Relaxed structures from a DFT study of the etch step (*NH)SiF3 + H2O(g) → *NH2 + SiF3(OH)(g) (H2O breaking the last Si-N back bond) on α-cristobalite SiO2(101) with 4.9 single silanols per nm²

They can include metastable forms, forms that only their symmetry keeps from distorting, and reference structures, such as a clean host or a free molecule. Many lattices were held, and may come from another functional. Learned potentials proposed many of the starting structures, and made any amorphous part.

A slab (3 F, 16 H, 1 N, 63 O and 33 Si atoms), relaxed in r2SCAN+rVV10 with the first 40 atoms held:
116
Lattice="12.8567 0 0 -2.0524 12.6918 0 0 0 22.5" pbc="T T F"
H 7.08 2.814 6
H 3.353 5.987 6
H -0.375 9.16 6
H 8.755 12.333 6
H 1.73 0.184 6.474
H 10.859 3.357 6.474
H 7.132 6.53 6.474
H 3.405 9.703 6.474
O 5.86 1.102 7.332
O 2.133 4.275 7.332
O 11.262 7.448 7.332
O 7.535 10.621 7.332
Si 6.589 2.542 7.355
Si 2.862 5.715 7.355
Si -0.866 8.888 7.355
Si 8.264 12.061 7.355
Si 2.254 0.295 7.843
O 9.267 0.518 7.774
Si 11.383 3.467 7.843
O 5.539 3.691 7.774
Si 7.656 6.64 7.843
O 1.812 6.864 7.774
Si 3.929 9.813 7.843
O 10.941 10.037 7.774
O 0 2.816 7.898
O 9.129 5.989 7.898
O 5.402 9.162 7.898
O 1.675 12.335 7.898
Si 5.232 0.017 8.345
O 2.383 1.84 8.29
Si 1.505 3.19 8.345
O 11.512 5.013 8.29
Si 10.634 6.363 8.345
O 7.785 8.186 8.29
Si 6.907 9.536 8.345
O 4.058 11.358 8.29
O 7.806 2.577 8.414
O 4.078 5.75 8.414
O 0.351 8.923 8.414
O 9.481 12.096 8.414
Si 9.11 1.723 8.849
Si 10.778 11.238 8.85
O 10.41 2.679 8.864
Si 5.379 4.893 8.854
O 6.681 5.849 8.864
Si 1.646 8.063 8.851
O 2.952 9.017 8.868
O -0.772 12.19 8.867
O 5.251 0.619 9.845
O 1.544 3.838 9.82
O 10.669 7.023 9.814
O 6.921 10.146 9.841
O 1.406 7.482 10.338
O 10.557 10.668 10.344
O 8.943 1.158 10.351
O 5.198 4.317 10.353
O 0.14 2.127 11.219
O 9.191 5.366 11.197
Si 9.99 6.774 11.249
Si 4.611 0.392 11.306
Si 0.882 3.566 11.26
O 5.442 8.551 11.327
Si 6.267 9.943 11.302
O 1.762 11.672 11.329
O 3.606 1.613 11.633
O -0.17 4.743 11.597
O 8.98 7.983 11.589
O 5.299 11.201 11.613
Si 9.447 1.402 11.872
Si 5.685 4.543 11.884
Si 1.914 7.642 11.866
Si 11.057 10.85 11.871
O 3.385 7.01 12.019
O 10.908 0.771 12.123
O 7.158 3.929 12.126
O -0.338 10.184 12.053
O 9.567 2.972 12.231
O 5.793 6.11 12.254
O 2.032 9.202 12.286
O -1.636 12.407 12.272
O 5.766 0.401 12.439
Si 12.462 1.109 12.371
O 2.041 3.604 12.389
Si 8.702 4.33 12.35
O 11.151 6.759 12.376
Si 4.894 7.45 12.391
O 7.429 9.935 12.431
Si 1.194 10.577 12.373
Si -0.404 5.872 12.738
O 8.384 0.66 12.832
Si 3.371 2.76 12.756
O 4.643 3.752 12.839
O 0.88 6.853 12.832
Si 8.759 9.073 12.773
O 10.017 10.093 12.845
Si 5.097 12.317 12.777
O -0.16 1.811 13.825
O 8.924 5.036 13.804
O 4.887 8.035 13.896
O 1.389 11.254 13.851
H 0.745 1.769 14.167
O 3.016 2.075 14.192
H 9.829 5 14.151
O -0.772 5.151 14.152
H 8.66 7.375 14.227
O 8.52 8.329 14.19
H -0.421 4.264 14.301
H 5.698 8.296 14.346
N 4.952 11.605 14.321
H 3.576 1.349 14.487
H 4.041 11.185 14.484
H 1.025 10.77 14.598
F 7.525 11.793 15.049
Si 6.11 11.283 15.494
F 6.219 9.735 15.796
F 5.756 11.946 16.876

A slab (3 F, 16 H, 1 N, 63 O and 33 Si atoms), relaxed in r2SCAN+rVV10 with the first 40 atoms held:
116
Lattice="12.8567 0 0 -2.0524 12.6918 0 0 0 27.5" pbc="T T F"
H 7.08 2.814 6
H 3.353 5.987 6
H -0.375 9.16 6
H 8.755 12.333 6
H 1.73 0.184 6.474
H 10.859 3.357 6.474
H 7.132 6.53 6.474
H 3.405 9.703 6.474
O 5.86 1.102 7.332
O 2.133 4.275 7.332
O 11.262 7.448 7.332
O 7.535 10.621 7.332
Si 6.589 2.542 7.355
Si 2.862 5.715 7.355
Si -0.866 8.888 7.355
Si 8.264 12.061 7.355
Si 2.254 0.295 7.843
O 9.267 0.518 7.773
Si 11.383 3.467 7.843
O 5.539 3.691 7.773
Si 7.656 6.64 7.843
O 1.812 6.864 7.773
Si 3.929 9.813 7.843
O 10.941 10.037 7.773
O 0 2.816 7.898
O 9.129 5.989 7.898
O 5.402 9.162 7.898
O 1.675 12.335 7.898
Si 5.232 0.017 8.345
O 2.383 1.84 8.29
Si 1.505 3.19 8.345
O 11.512 5.013 8.29
Si 10.634 6.363 8.345
O 7.785 8.186 8.29
Si 6.907 9.536 8.345
O 4.058 11.358 8.29
O 7.806 2.577 8.414
O 4.078 5.75 8.414
O 0.351 8.923 8.414
O 9.481 12.096 8.414
Si 9.109 1.722 8.85
O 10.41 2.678 8.864
Si 5.379 4.893 8.854
O 6.68 5.849 8.864
Si 1.646 8.063 8.85
O 2.953 9.017 8.869
Si 10.779 11.238 8.85
O -0.771 12.19 8.867
O 5.249 0.621 9.845
O 1.542 3.84 9.819
O 10.669 7.022 9.814
O 6.92 10.146 9.841
O 1.403 7.479 10.335
O 10.563 10.666 10.345
O 8.94 1.157 10.353
O 5.195 4.315 10.352
O 0.14 2.128 11.22
O 9.191 5.363 11.198
Si 9.988 6.773 11.249
Si 4.609 0.394 11.305
Si 0.88 3.569 11.259
O 5.439 8.549 11.324
Si 6.265 9.94 11.302
O 1.759 11.674 11.329
O 3.604 1.615 11.634
O -0.172 4.745 11.598
O 8.977 7.981 11.589
O 5.296 11.197 11.614
Si 9.445 1.4 11.874
Si 5.682 4.542 11.882
Si 1.912 7.642 11.862
Si 11.058 10.85 11.874
O 3.382 7.007 12.012
O 10.907 0.771 12.124
O 7.155 3.928 12.123
O -0.337 10.187 12.067
O 9.563 2.969 12.236
O 5.791 6.109 12.252
O 2.034 9.203 12.276
O -1.638 12.409 12.27
O 5.767 0.402 12.436
Si 12.461 1.11 12.371
O 2.041 3.61 12.386
Si 8.699 4.329 12.351
O 11.149 6.76 12.377
Si 4.89 7.447 12.387
O 7.426 9.931 12.432
Si 1.197 10.578 12.374
Si -0.405 5.874 12.739
O 8.384 0.654 12.834
Si 3.367 2.763 12.756
O 4.64 3.753 12.839
O 0.878 6.856 12.831
Si 8.758 9.071 12.773
O 10.014 10.092 12.843
Si 5.094 12.313 12.778
O -0.16 1.812 13.824
O 8.919 5.036 13.805
O 4.878 8.033 13.891
O 1.413 11.252 13.852
H 0.75 1.783 14.157
O 3.003 2.079 14.191
H 9.823 4.996 14.154
O -0.774 5.155 14.154
H 8.665 7.375 14.23
O 8.518 8.328 14.191
H -0.42 4.27 14.307
H 5.688 8.29 14.347
N 4.94 11.602 14.322
H 3.543 1.334 14.475
H 4.024 11.19 14.48
H 1.054 10.768 14.602
F 7.511 11.758 15.044
Si 6.092 11.265 15.496
F 6.185 9.717 15.803
F 5.752 11.934 16.878

A slab (3 F, 18 H, 1 N, 64 O and 33 Si atoms), relaxed in r2SCAN+rVV10 with the first 40 atoms held:
119
Lattice="12.8567 0 0 -2.0524 12.6918 0 0 0 27.5" pbc="T T F"
H 7.08 2.814 6
H 3.353 5.987 6
H -0.375 9.16 6
H 8.755 12.333 6
H 1.73 0.184 6.474
H 10.859 3.357 6.474
H 7.132 6.53 6.474
H 3.405 9.703 6.474
O 5.86 1.102 7.332
O 2.133 4.275 7.332
O 11.262 7.448 7.332
O 7.535 10.621 7.332
Si 6.589 2.542 7.355
Si 2.862 5.715 7.355
Si -0.866 8.888 7.355
Si 8.264 12.061 7.355
Si 2.254 0.295 7.843
O 9.267 0.518 7.773
Si 11.383 3.467 7.843
O 5.539 3.691 7.773
Si 7.656 6.64 7.843
O 1.812 6.864 7.773
Si 3.929 9.813 7.843
O 10.941 10.037 7.773
O 0 2.816 7.898
O 9.129 5.989 7.898
O 5.402 9.162 7.898
O 1.675 12.335 7.898
Si 5.232 0.017 8.345
O 2.383 1.84 8.29
Si 1.505 3.19 8.345
O 11.512 5.013 8.29
Si 10.634 6.363 8.345
O 7.785 8.186 8.29
Si 6.907 9.536 8.345
O 4.058 11.358 8.29
O 7.806 2.577 8.414
O 4.078 5.75 8.414
O 0.351 8.923 8.414
O 9.481 12.096 8.414
Si 10.774 11.24 8.848
Si 9.109 1.722 8.851
O 10.409 2.679 8.866
Si 5.373 4.891 8.852
O 6.682 5.841 8.867
Si 1.653 8.066 8.855
O 2.955 9.023 8.865
O -0.771 12.185 8.868
O 5.259 0.628 9.843
O 1.531 3.833 9.82
O 10.674 6.975 9.838
O 6.942 10.173 9.824
O 5.135 4.308 10.339
O 10.51 10.681 10.34
O 8.947 1.151 10.354
O 1.476 7.511 10.361
O 0.174 2.084 11.23
O 5.573 8.427 11.227
Si 4.636 0.348 11.306
Si 0.904 3.535 11.271
O 9.242 5.304 11.277
Si 10.051 6.709 11.3
Si 6.307 9.87 11.271
O 1.789 11.625 11.257
O -0.149 4.699 11.645
O 9.029 7.911 11.643
O 5.248 11.035 11.631
O 3.618 1.537 11.696
Si 9.446 1.33 11.885
Si 5.68 4.459 11.855
Si 1.973 7.673 11.897
O -0.327 10.151 11.927
Si 11.062 10.816 11.851
O 7.153 3.807 11.961
O 10.927 0.727 12.112
O 3.458 7.076 12.094
O 9.531 2.883 12.331
Si 8.659 4.243 12.347
O 5.823 6.014 12.276
O 2.066 9.231 12.345
Si 1.178 10.572 12.326
O -1.616 12.362 12.312
O 5.806 0.315 12.423
Si 12.479 1.075 12.378
O 2.086 3.567 12.366
O 11.217 6.706 12.417
Si 5.01 7.407 12.364
O 7.479 9.913 12.383
O 8.405 0.515 12.81
Si 3.381 2.704 12.804
Si -0.318 5.841 12.792
O 0.943 6.855 12.825
Si 8.783 9.043 12.774
Si 5.104 12.179 12.771
O 4.681 3.67 12.851
O 10.062 10.035 12.852
O -0.17 1.777 13.835
O 8.757 4.985 13.796
O 5.206 8.101 13.827
O 1.227 11.239 13.824
H 0.514 11.864 14.002
H 0.745 1.844 14.153
O 2.967 2.079 14.235
O -0.494 5.162 14.248
H 6.113 8.119 14.166
O 8.415 8.346 14.197
H 4.776 10.41 14.234
H -0.501 4.2 14.29
N 5.015 11.399 14.289
H 8.829 7.497 14.39
H 8.743 4.435 14.583
H 3.613 1.548 14.764
H 2.458 12.299 14.969
O 4.647 0.432 15.466
F 7.854 0.797 15.757
Si 5.589 11.932 15.772
F 6.957 11.271 16.184
H 4.649 0.178 16.395
F 4.594 11.578 16.949

A slab (3 F, 18 H, 1 N, 64 O and 33 Si atoms), relaxed in r2SCAN+rVV10 with the first 40 atoms held:
119
Lattice="12.8567 0 0 -2.0524 12.6918 0 0 0 27.5" pbc="T T F"
H 7.08 2.814 6
H 3.353 5.987 6
H -0.375 9.16 6
H 8.755 12.333 6
H 1.73 0.184 6.474
H 10.859 3.357 6.474
H 7.132 6.53 6.474
H 3.405 9.703 6.474
O 5.86 1.102 7.332
O 2.133 4.275 7.332
O 11.262 7.448 7.332
O 7.535 10.621 7.332
Si 6.589 2.542 7.355
Si 2.862 5.715 7.355
Si -0.866 8.888 7.355
Si 8.264 12.061 7.355
Si 2.254 0.295 7.843
O 9.267 0.518 7.773
Si 11.383 3.467 7.843
O 5.539 3.691 7.773
Si 7.656 6.64 7.843
O 1.812 6.864 7.773
Si 3.929 9.813 7.843
O 10.941 10.037 7.773
O 0 2.816 7.898
O 9.129 5.989 7.898
O 5.402 9.162 7.898
O 1.675 12.335 7.898
Si 5.232 0.017 8.345
O 2.383 1.84 8.29
Si 1.505 3.19 8.345
O 11.512 5.013 8.29
Si 10.634 6.363 8.345
O 7.785 8.186 8.29
Si 6.907 9.536 8.345
O 4.058 11.358 8.29
O 7.806 2.577 8.414
O 4.078 5.75 8.414
O 0.351 8.923 8.414
O 9.481 12.096 8.414
Si 9.106 1.721 8.843
Si 5.375 4.891 8.847
O 10.408 2.677 8.868
O 6.682 5.844 8.867
Si 1.653 8.063 8.851
O 2.951 9.026 8.866
Si 10.781 11.239 8.852
O -0.772 12.193 8.866
O 5.271 0.661 9.817
O 1.541 3.827 9.831
O 10.659 6.963 9.844
O 6.879 10.197 9.829
O 8.913 1.124 10.329
O 5.154 4.297 10.33
O 1.486 7.46 10.338
O 10.59 10.662 10.35
Si 4.624 0.417 11.265
O 0.177 2.127 11.264
Si 0.923 3.565 11.297
Si 10.067 6.723 11.324
O 5.588 8.448 11.265
Si 6.298 9.899 11.307
O 1.795 11.692 11.277
O 9.281 5.309 11.365
O 3.61 1.617 11.606
O -0.107 4.752 11.668
O 9.051 7.931 11.666
Si 9.483 1.29 11.833
Si 5.725 4.461 11.834
O 5.223 11.022 11.788
O 7.185 3.779 11.943
Si 2.028 7.661 11.853
Si -1.719 10.836 11.866
O 10.957 0.663 11.982
O -0.249 10.189 12.03
O 3.498 7.027 12.051
O 5.89 6.015 12.233
O 2.16 9.233 12.202
O 9.574 2.84 12.271
Si 1.288 10.576 12.344
O -1.564 12.395 12.273
O 5.822 0.457 12.354
Si 12.473 1.064 12.353
O 2.09 3.571 12.42
Si 8.689 4.19 12.368
O 11.254 6.75 12.418
Si 5.039 7.384 12.367
O 7.514 9.956 12.371
O 8.491 0.449 12.79
Si 3.42 2.731 12.774
O 4.711 3.702 12.839
Si -0.269 5.906 12.806
O 0.997 6.907 12.834
Si 8.819 9.091 12.772
O 10.109 10.064 12.848
Si 5.074 12.301 12.774
O 12.521 1.709 13.843
O 8.784 4.819 13.867
O 5.199 8.016 13.854
O 1.577 11.093 13.86
H 0.531 1.882 14.227
O 3.145 2.002 14.198
H 6.097 8.046 14.211
O 8.439 8.442 14.216
H 1.229 11.935 14.17
O -0.385 5.274 14.288
H 11.862 4.54 14.409
N 4.707 11.871 14.441
H 8.97 7.704 14.532
H 3.811 11.372 14.471
H 3.892 1.563 14.643
H 8.436 4.277 14.583
F 7.194 1.722 14.784
H 5.4 11.243 14.847
O 4.935 0.432 15.743
Si 6.569 0.734 15.874
H 4.492 0.812 16.512
F 5.518 12.492 16.697
F 6.42 1.85 17.045

A slab (3 F, 18 H, 1 N, 64 O and 33 Si atoms), relaxed in r2SCAN+rVV10 with the first 40 atoms held:
119
Lattice="12.8567 0 0 -2.0524 12.6918 0 0 0 27.5" pbc="T T F"
H 7.08 2.814 6
H 3.353 5.987 6
H -0.375 9.16 6
H 8.755 12.333 6
H 1.73 0.184 6.474
H 10.859 3.357 6.474
H 7.132 6.53 6.474
H 3.405 9.703 6.474
O 5.86 1.102 7.332
O 2.133 4.275 7.332
O 11.262 7.448 7.332
O 7.535 10.621 7.332
Si 6.589 2.542 7.355
Si 2.862 5.715 7.355
Si -0.866 8.888 7.355
Si 8.264 12.061 7.355
Si 2.254 0.295 7.843
O 9.267 0.518 7.773
Si 11.383 3.467 7.843
O 5.539 3.691 7.773
Si 7.656 6.64 7.843
O 1.812 6.864 7.773
Si 3.929 9.813 7.843
O 10.941 10.037 7.773
O 0 2.816 7.898
O 9.129 5.989 7.898
O 5.402 9.162 7.898
O 1.675 12.335 7.898
Si 5.232 0.017 8.345
O 2.383 1.84 8.29
Si 1.505 3.19 8.345
O 11.512 5.013 8.29
Si 10.634 6.363 8.345
O 7.785 8.186 8.29
Si 6.907 9.536 8.345
O 4.058 11.358 8.29
O 7.806 2.577 8.414
O 4.078 5.75 8.414
O 0.351 8.923 8.414
O 9.481 12.096 8.414
Si 9.107 1.722 8.844
Si 5.374 4.891 8.847
O 10.409 2.677 8.868
O 6.682 5.843 8.867
Si 1.653 8.063 8.851
O 2.952 9.026 8.866
Si 10.78 11.239 8.851
O -0.772 12.192 8.867
O 5.273 0.661 9.817
O 1.546 3.827 9.831
O 10.664 6.961 9.844
O 6.877 10.192 9.831
O 8.918 1.131 10.334
O 5.146 4.296 10.329
O 1.486 7.466 10.341
O 10.582 10.666 10.349
Si 4.623 0.411 11.262
O 0.179 2.12 11.252
Si 0.924 3.558 11.294
Si 10.067 6.715 11.322
O 5.581 8.443 11.266
Si 6.295 9.893 11.31
O 1.797 11.683 11.268
O 9.276 5.303 11.354
O 3.604 1.607 11.603
O -0.107 4.743 11.665
O 9.051 7.925 11.66
Si 9.479 1.295 11.841
Si 5.717 4.456 11.833
O 5.222 11.017 11.793
O 7.178 3.776 11.935
Si 2.021 7.663 11.859
Si -1.726 10.834 11.864
O 10.956 0.676 12.001
O -0.256 10.187 12.017
O 3.49 7.029 12.063
O 5.88 6.009 12.238
O 2.151 9.233 12.218
O 9.564 2.844 12.287
Si 1.278 10.577 12.34
O -1.57 12.391 12.28
O 5.819 0.453 12.353
Si 12.478 1.068 12.353
O 2.087 3.56 12.422
Si 8.678 4.195 12.366
O 11.248 6.736 12.422
Si 5.033 7.382 12.371
O 7.511 9.945 12.375
O 8.488 0.446 12.79
Si 3.418 2.718 12.774
O 4.707 3.691 12.838
Si -0.272 5.894 12.806
O 0.985 6.905 12.834
Si 8.818 9.08 12.77
O 10.104 10.06 12.847
Si 5.071 12.299 12.776
O 12.552 1.728 13.837
O 8.758 4.842 13.858
O 5.204 8.013 13.857
O 1.548 11.115 13.852
H 1.168 11.949 14.146
H 0.571 1.856 14.222
O 3.144 1.983 14.194
H 6.104 8.038 14.209
O 8.448 8.42 14.211
O -0.384 5.252 14.284
H 11.958 4.445 14.379
N 4.697 11.875 14.444
H 8.954 7.651 14.492
H 3.79 11.397 14.473
H 3.892 1.548 14.644
H 8.418 4.302 14.579
F 7.205 1.727 14.783
H 5.375 11.233 14.852
O 4.948 0.451 15.757
Si 6.584 0.741 15.878
H 4.511 0.84 16.526
F 5.536 12.493 16.69
F 6.452 1.856 17.053

A slab (3 F, 18 H, 1 N, 64 O and 33 Si atoms), relaxed in r2SCAN+rVV10 with the first 40 atoms held:
119
Lattice="12.8567 0 0 -2.0524 12.6918 0 0 0 27.5" pbc="T T F"
H 7.08 2.814 6
H 3.353 5.987 6
H -0.375 9.16 6
H 8.755 12.333 6
H 1.73 0.184 6.474
H 10.859 3.357 6.474
H 7.132 6.53 6.474
H 3.405 9.703 6.474
O 5.86 1.102 7.332
O 2.133 4.275 7.332
O 11.262 7.448 7.332
O 7.535 10.621 7.332
Si 6.589 2.542 7.355
Si 2.862 5.715 7.355
Si -0.866 8.888 7.355
Si 8.264 12.061 7.355
Si 2.254 0.295 7.843
O 9.267 0.518 7.773
Si 11.383 3.467 7.843
O 5.539 3.691 7.773
Si 7.656 6.64 7.843
O 1.812 6.864 7.773
Si 3.929 9.813 7.843
O 10.941 10.037 7.773
O 0 2.816 7.898
O 9.129 5.989 7.898
O 5.402 9.162 7.898
O 1.675 12.335 7.898
Si 5.232 0.017 8.345
O 2.383 1.84 8.29
Si 1.505 3.19 8.345
O 11.512 5.013 8.29
Si 10.634 6.363 8.345
O 7.785 8.186 8.29
Si 6.907 9.536 8.345
O 4.058 11.358 8.29
O 7.806 2.577 8.414
O 4.078 5.75 8.414
O 0.351 8.923 8.414
O 9.481 12.096 8.414
Si 5.374 4.891 8.847
Si 9.105 1.721 8.851
O 10.41 2.674 8.867
O 6.681 5.843 8.868
Si 1.653 8.066 8.854
O 2.954 9.024 8.865
Si 10.777 11.238 8.851
O -0.772 12.189 8.868
O 5.278 0.653 9.82
O 1.537 3.805 9.84
O 10.683 6.985 9.833
O 6.915 10.175 9.831
O 5.139 4.298 10.329
O 10.543 10.673 10.347
O 8.91 1.16 10.356
O 1.479 7.5 10.356
O 1.752 11.67 11.222
Si 4.601 0.387 11.252
O 0.12 2.114 11.259
Si 0.9 3.537 11.298
O 9.256 5.307 11.256
Si 10.053 6.717 11.29
O 5.544 8.467 11.266
Si 6.297 9.899 11.295
O 3.592 1.597 11.582
O 9.028 7.92 11.628
O -0.113 4.74 11.661
O 5.264 11.081 11.693
Si 5.685 4.471 11.84
Si 9.422 1.348 11.88
Si 1.98 7.697 11.886
Si 11.078 10.832 11.866
O 7.154 3.813 11.968
O -0.306 10.19 11.995
O 10.885 0.703 12.079
O 3.452 7.072 12.102
O 5.828 6.027 12.24
O 9.535 2.9 12.316
Si 8.662 4.264 12.337
O 2.093 9.263 12.284
Si 1.215 10.612 12.334
O -1.639 12.388 12.298
O 5.764 0.385 12.375
Si 12.425 1.075 12.378
O 2.054 3.509 12.435
O 11.209 6.71 12.416
Si 5.001 7.411 12.38
O 7.483 9.926 12.394
O 8.381 0.562 12.843
Si 3.405 2.689 12.769
O 4.677 3.689 12.835
Si -0.301 5.886 12.802
O 0.938 6.92 12.836
Si 8.791 9.048 12.764
O 10.065 10.043 12.849
Si 5.051 12.269 12.774
O 8.77 5.025 13.774
O 1.417 11.243 13.821
O 12.543 1.749 13.855
O 5.198 8.04 13.864
H 1.046 12.115 14
H 0.569 1.838 14.234
O 3.177 1.924 14.184
H 6.11 8.1 14.183
O 8.439 8.338 14.186
H 12.033 4.363 14.34
O -0.414 5.231 14.274
H 8.834 7.471 14.34
N 4.754 11.739 14.391
H 8.369 4.569 14.522
H 4.035 11.022 14.465
H 3.98 1.671 14.682
H 5.566 11.427 14.913
H 6.042 0.349 15.067
O 5.564 1.177 15.441
F 7.211 3.243 15.358
Si 6.413 2.229 16.282
F 7.496 1.542 17.189
F 5.463 3.099 17.17

A slab (3 F, 18 H, 1 N, 64 O and 33 Si atoms), relaxed in r2SCAN+rVV10 with the first 40 atoms held:
119
Lattice="12.8567 0 0 -2.0524 12.6918 0 0 0 27.5" pbc="T T F"
H 7.08 2.814 6
H 3.353 5.987 6
H -0.375 9.16 6
H 8.755 12.333 6
H 1.73 0.184 6.474
H 10.859 3.357 6.474
H 7.132 6.53 6.474
H 3.405 9.703 6.474
O 5.86 1.102 7.332
O 2.133 4.275 7.332
O 11.262 7.448 7.332
O 7.535 10.621 7.332
Si 6.589 2.542 7.355
Si 2.862 5.715 7.355
Si -0.866 8.888 7.355
Si 8.264 12.061 7.355
Si 2.254 0.295 7.843
O 9.267 0.518 7.773
Si 11.383 3.467 7.843
O 5.539 3.691 7.773
Si 7.656 6.64 7.843
O 1.812 6.864 7.773
Si 3.929 9.813 7.843
O 10.941 10.037 7.773
O 0 2.816 7.898
O 9.129 5.989 7.898
O 5.402 9.162 7.898
O 1.675 12.335 7.898
Si 5.232 0.017 8.345
O 2.383 1.84 8.29
Si 1.505 3.19 8.345
O 11.512 5.013 8.29
Si 10.634 6.363 8.345
O 7.785 8.186 8.29
Si 6.907 9.536 8.345
O 4.058 11.358 8.29
O 7.806 2.577 8.414
O 4.078 5.75 8.414
O 0.351 8.923 8.414
O 9.481 12.096 8.414
Si 9.107 1.721 8.842
Si 1.653 8.067 8.849
O 10.41 2.675 8.867
Si 5.375 4.891 8.852
O 6.68 5.844 8.865
O 2.953 9.026 8.865
Si 10.777 11.237 8.85
O -0.773 12.19 8.868
O 5.277 0.63 9.839
O 1.504 3.832 9.829
O 10.684 6.988 9.832
O 6.923 10.178 9.826
O 8.919 1.124 10.328
O 5.155 4.304 10.34
O 1.478 7.49 10.345
O 10.552 10.657 10.342
O 9.203 5.352 11.245
Si 4.634 0.387 11.294
O 0.168 2.137 11.303
Si 0.902 3.586 11.305
Si 10.036 6.739 11.287
O 5.538 8.486 11.268
Si 6.297 9.915 11.287
O 1.758 11.685 11.282
O 3.634 1.605 11.63
O 9.032 7.959 11.617
O 5.267 11.111 11.65
O -0.135 4.751 11.709
Si 9.451 1.353 11.835
Si 5.705 4.485 11.854
Si 1.987 7.687 11.87
Si 11.083 10.819 11.861
O 7.174 3.832 11.987
O -0.307 10.159 12.006
O 10.911 0.7 12.052
O 3.457 7.063 12.083
O 9.592 2.915 12.204
O 5.845 6.047 12.239
Si 8.695 4.26 12.329
O 2.101 9.254 12.269
Si 1.211 10.596 12.34
O -1.614 12.381 12.261
O 5.787 0.36 12.43
Si 12.449 1.057 12.359
O 2.104 3.617 12.384
O 11.185 6.721 12.423
Si 5.002 7.42 12.376
O 7.481 9.95 12.386
O 8.407 0.605 12.815
Si 3.403 2.739 12.766
Si -0.319 5.918 12.836
O 0.936 6.936 12.825
Si 8.783 9.072 12.768
Si 5.107 12.266 12.777
O 4.693 3.711 12.853
O 10.065 10.059 12.86
O 8.867 4.885 13.815
O 1.36 11.312 13.804
O 12.546 1.678 13.876
O 5.168 8.054 13.862
H 0.579 1.886 14.196
O 3.033 2.029 14.185
H 6.072 8.121 14.2
O 8.422 8.346 14.179
O -0.386 5.357 14.338
H 8.81 7.478 14.34
H 3.446 1.177 14.361
H 9.409 4.323 14.405
N 5.1 11.624 14.357
H 11.791 4.736 14.648
H 1.101 10.795 14.572
H 4.475 10.85 14.551
H 11.243 2.64 14.7
F 7.741 11.542 15.082
O 10.707 3.324 15.153
Si 6.278 11.937 15.515
F 8.419 0.772 15.904
H 10.505 2.968 16.024
F 5.932 11.128 16.82

A slab (3 F, 18 H, 1 N, 64 O and 33 Si atoms), relaxed in r2SCAN+rVV10 with the first 40 atoms held:
119
Lattice="12.8567 0 0 -2.0524 12.6918 0 0 0 27.5" pbc="T T F"
H 7.08 2.814 6
H 3.353 5.987 6
H -0.375 9.16 6
H 8.755 12.333 6
H 1.73 0.184 6.474
H 10.859 3.357 6.474
H 7.132 6.53 6.474
H 3.405 9.703 6.474
O 5.86 1.102 7.332
O 2.133 4.275 7.332
O 11.262 7.448 7.332
O 7.535 10.621 7.332
Si 6.589 2.542 7.355
Si 2.862 5.715 7.355
Si -0.866 8.888 7.355
Si 8.264 12.061 7.355
Si 2.254 0.295 7.843
O 9.267 0.518 7.773
Si 11.383 3.467 7.843
O 5.539 3.691 7.773
Si 7.656 6.64 7.843
O 1.812 6.864 7.773
Si 3.929 9.813 7.843
O 10.941 10.037 7.773
O 0 2.816 7.898
O 9.129 5.989 7.898
O 5.402 9.162 7.898
O 1.675 12.335 7.898
Si 5.232 0.017 8.345
O 2.383 1.84 8.29
Si 1.505 3.19 8.345
O 11.512 5.013 8.29
Si 10.634 6.363 8.345
O 7.785 8.186 8.29
Si 6.907 9.536 8.345
O 4.058 11.358 8.29
O 7.806 2.577 8.414
O 4.078 5.75 8.414
O 0.351 8.923 8.414
O 9.481 12.096 8.414
Si 9.11 1.722 8.852
O 10.409 2.679 8.864
Si 5.378 4.892 8.855
O 6.68 5.848 8.864
Si 1.65 8.064 8.851
O 2.952 9.022 8.867
Si 10.777 11.237 8.851
O -0.772 12.188 8.868
O 5.225 0.622 9.849
O 1.524 3.852 9.809
O 10.667 7.019 9.817
O 6.935 10.175 9.823
O 1.446 7.478 10.344
O 10.55 10.66 10.344
O 8.949 1.156 10.358
O 5.192 4.32 10.356
O 0.139 2.142 11.235
O 9.192 5.361 11.208
O 5.452 8.532 11.241
Si 4.596 0.421 11.324
Si 0.872 3.588 11.254
Si 9.988 6.771 11.253
Si 6.259 9.935 11.262
O 1.729 11.709 11.357
O -0.187 4.765 11.587
O 8.97 7.978 11.587
O 5.251 11.161 11.573
O 3.615 1.648 11.685
Si 9.444 1.399 11.883
Si 5.676 4.545 11.889
Si 1.923 7.668 11.879
Si 11.04 10.847 11.875
O 7.15 3.93 12.127
O 3.402 7.069 12.105
O -0.355 10.182 12.067
O 10.908 0.786 12.155
O 5.804 6.117 12.244
O 9.548 2.966 12.252
O 2.027 9.234 12.271
O -1.654 12.404 12.264
O 5.781 0.393 12.431
Si 12.47 1.121 12.389
O 2.046 3.666 12.354
Si 8.691 4.329 12.361
O 11.144 6.774 12.386
Si 4.939 7.474 12.366
O 7.414 9.951 12.391
Si 1.171 10.597 12.383
Si -0.403 5.888 12.737
Si 5.095 12.273 12.739
O 8.374 0.633 12.828
Si 3.344 2.805 12.802
O 0.878 6.875 12.827
Si 8.728 9.08 12.752
O 9.999 10.079 12.847
O 4.636 3.785 12.862
O -0.123 1.807 13.84
O 8.915 5.036 13.815
O 5.11 8.151 13.838
O 1.361 11.242 13.874
H 0.799 1.812 14.149
O 2.915 2.197 14.229
H 9.812 4.967 14.174
O -0.763 5.173 14.155
H 6.01 8.167 14.192
O 8.379 8.336 14.157
H -0.364 4.313 14.337
H 8.695 7.431 14.272
H 4.68 10.537 14.256
N 5.043 11.488 14.259
H 0.959 10.782 14.616
H 3.547 1.636 14.755
H 2.54 12.547 14.879
O 4.543 0.585 15.516
F 7.464 11.945 15.476
Si 5.901 11.937 15.631
H 5.451 0.875 15.662
F 7.544 0.719 16.044
F 5.542 10.973 16.818
